Computed properties of Zr2Cr2AlC3 (P63/mmc)

Zr2Cr2AlC3 was modelled from Ti2Cr2AlC3 (P63/mmc; itself a constructed crystal) by replacing Ti by Zr.

How was it computed?
We optimised the atoms and lattice with plane-wave PBEsol in VASP, keeping the symmetry. We then ran r2SCAN (VASP) on the result. For comparison we relaxed it with the machine-learned potential MACE-MPA-0.

Computing times, on virtual CPUs of a shared Intel Xeon server
Method | k-points | One run
PBEsol (VASP) | 13×13×2 | not given
r2SCAN (VASP) | 13×13×2 | not given
MACE-MPA-0 | n/a | under 1 s on 1 CPU
PBEsol+DMFT (w2dynamics) | 12×12×2 | 8.2 min on 8 CPUs
One run is the wall time to compute the 16-atom cell from scratch, at fixed geometry with those k-points, plus any analysis of its bands, orbitals and charges, which differs between methods. DMFT's k-points and times are for primitive cells, which can have fewer atoms, and one run covers its bands and all the iterations of its loop.

The formation energy's elemental references include diamond-cubic C. The density of states is a broadened average over interpolated bands, and can be 20% or more from the value at the Fermi level itself. Bulk Zr2Cr2AlC3 was computed with parallel spins. At its relaxed geometry under PBEsol, the lower of two antiparallel starts ends within 15 meV per magnetic atom, so the true order is left open.

What does the calculation predict?
Property | PBEsol | MACE-MPA-0 | r2SCAN
Formation energy (eV/atom) | −0.440 | −0.387 | n/a
Spin moment per atom (μB) | 0.40 | n/a | 0.49
Volume per atom (Å³) | 12.31 | 12.21 | n/a
Bulk modulus (GPa) | n/a | 177 | n/a
Density of states within 0.4 eV of E_F (states/eV per atom) | 0.50 | n/a | 0.31

It has no band gap in PBEsol, and the states at the Fermi level are mainly Cr d. Dynamical mean-field theory (PBEsol+DMFT in w2dynamics; U = 4.5 eV and J = 0.7 eV on Cr d) describes the paramagnet at 600 K. Such results depend on U and J. The paramagnet is a metal whose quasiparticles are damped, so its mass enhancement is rough. It has a mass enhancement of 2.3 and unscreened d moments of up to 1.2 μB.

What is known of its stability?
At 0 K, MACE-MPA-0 finds no imaginary vibration in a supercell of 64 atoms.

Where are the atoms?
data_Zr2Cr2AlC3
_symmetry_space_group_name_H-M 'P63/mmc'
_symmetry_Int_Tables_number 194
_cell_length_a 3.141
_cell_length_b 3.141
_cell_length_c 23.046
_cell_angle_alpha 90
_cell_angle_beta 90
_cell_angle_gamma 120
loop_
_atom_site_label
_atom_site_fract_x
_atom_site_fract_y
_atom_site_fract_z
C1 0 0 0
C2 0.6667 0.3333 0.1246
Al1 0.3333 0.6667 0.25
Zr1 0.3333 0.6667 0.0584
Cr1 0 0 0.1611